Relaxed point defects in PdNi2 (I41/amd)

Each is one defect in a periodic cell, named by the atoms that it adds and removes. Nearby atoms may have rearranged, and its site needn't be the most stable one. Unless it was free, the lattice is the bulk crystal's, which may come from another functional.

One Ni vacancy (Ni71Pd36, net moment 73.5 μB), relaxed in r2SCAN:
107
Lattice="10.926 0 0 -5.463 -5.463 10.9948 0 -21.852 21.9895" pbc="T T T"
Ni 0 -0.912 0.976
Ni 3.641 -0.91 0.976
Ni 7.285 -0.91 0.976
Ni 0 -2.725 2.747
Pd 1.821 -2.742 4.535
Pd 5.463 -2.74 4.506
Pd 9.104 -2.742 4.535
Pd 0 -6.385 6.48
Pd 3.691 -6.306 6.462
Pd 7.235 -6.306 6.462
Ni -1.831 -4.552 6.481
Ni 1.831 -4.552 6.481
Ni 3.65 -8.176 8.232
Ni 7.276 -8.176 8.232
Ni 1.832 -6.36 8.241
Ni 9.094 -6.36 8.241
Ni 0 -4.552 8.239
Ni 5.463 -6.371 8.257
Ni -3.651 -4.552 8.261
Ni 3.651 -4.552 8.261
Ni 1.826 -8.191 10.01
Ni 5.463 -8.195 10.025
Ni 9.1 -8.191 10.01
Pd 0 -6.364 10.025
Pd 3.637 -6.379 10.02
Pd 7.289 -6.379 10.02
Pd 0 -11.827 11.956
Pd 3.638 -11.841 11.971
Pd 7.288 -11.841 11.971
Ni -1.82 -10.015 11.965
Ni 1.82 -10.015 11.965
Ni 5.463 -10.015 11.971
Pd -3.638 -8.19 11.971
Pd 0 -8.204 11.956
Pd 3.638 -8.19 11.971
Ni 0 -13.655 13.748
Ni 1.823 -11.832 13.737
Ni 5.463 -11.843 13.742
Ni 9.103 -11.832 13.737
Ni 0 -10.015 13.74
Ni 3.657 -10.015 13.739
Ni 7.268 -10.015 13.739
Ni -1.823 -8.199 13.737
Ni 1.823 -8.199 13.737
Ni 3.637 -13.652 13.751
Ni 7.289 -13.652 13.751
Ni 5.463 -13.654 15.518
Ni 1.814 -13.648 15.522
Ni 9.112 -13.648 15.522
Pd 0 -11.828 15.501
Pd 3.642 -11.826 15.529
Pd 7.284 -11.826 15.529
Ni -1.838 -10.015 15.475
Ni 1.838 -10.015 15.475
Ni 5.463 -10.015 15.523
Pd 5.463 -15.478 17.445
Ni 0 -17.326 17.465
Ni 3.622 -17.315 17.467
Ni 7.304 -17.315 17.467
Pd -1.824 -15.478 17.476
Pd 1.824 -15.478 17.476
Ni -3.622 -13.642 17.467
Ni 0 -13.631 17.465
Ni 3.622 -13.642 17.467
Ni 1.813 -17.318 19.226
Ni 5.463 -17.298 19.236
Ni 9.113 -17.318 19.226
Ni -3.637 -15.478 19.238
Ni 0 -15.478 19.234
Ni 3.637 -15.478 19.238
Ni 5.463 -13.659 19.236
Ni 0 -19.123 19.252
Pd 1.826 -19.115 21.015
Pd 5.463 -19.13 21.02
Pd 9.1 -19.115 21.015
Ni 0 -17.299 21.02
Ni 3.637 -17.303 21.005
Ni 7.289 -17.303 21.005
Pd -1.812 -15.478 21.017
Pd 1.812 -15.478 21.017
Pd 5.463 -15.478 20.994
Pd -1.807 -20.941 22.959
Pd 1.807 -20.941 22.959
Pd 5.463 -20.941 22.985
Ni -3.641 -19.121 22.966
Ni 0 -19.119 22.966
Ni 3.641 -19.121 22.966
Ni 1.826 -22.768 24.746
Ni 5.463 -22.765 24.742
Ni 9.1 -22.768 24.746
Ni -3.64 -20.941 24.736
Ni 0 -20.941 24.75
Ni 3.64 -20.941 24.736
Ni 0 -22.766 26.512
Ni 3.649 -22.772 26.517
Ni 7.277 -22.772 26.517
Pd -1.839 -20.941 26.508
Pd 1.839 -20.941 26.508
Pd 5.463 -20.941 26.532
Pd 3.691 -24.651 28.451
Pd 7.235 -24.651 28.451
Pd 0 -24.572 28.469
Ni -1.832 -24.597 30.231
Ni 1.832 -24.597 30.231
Ni -1.819 -26.404 32.019
Ni 1.819 -26.404 32.019
Ni 5.463 -26.404 31.992
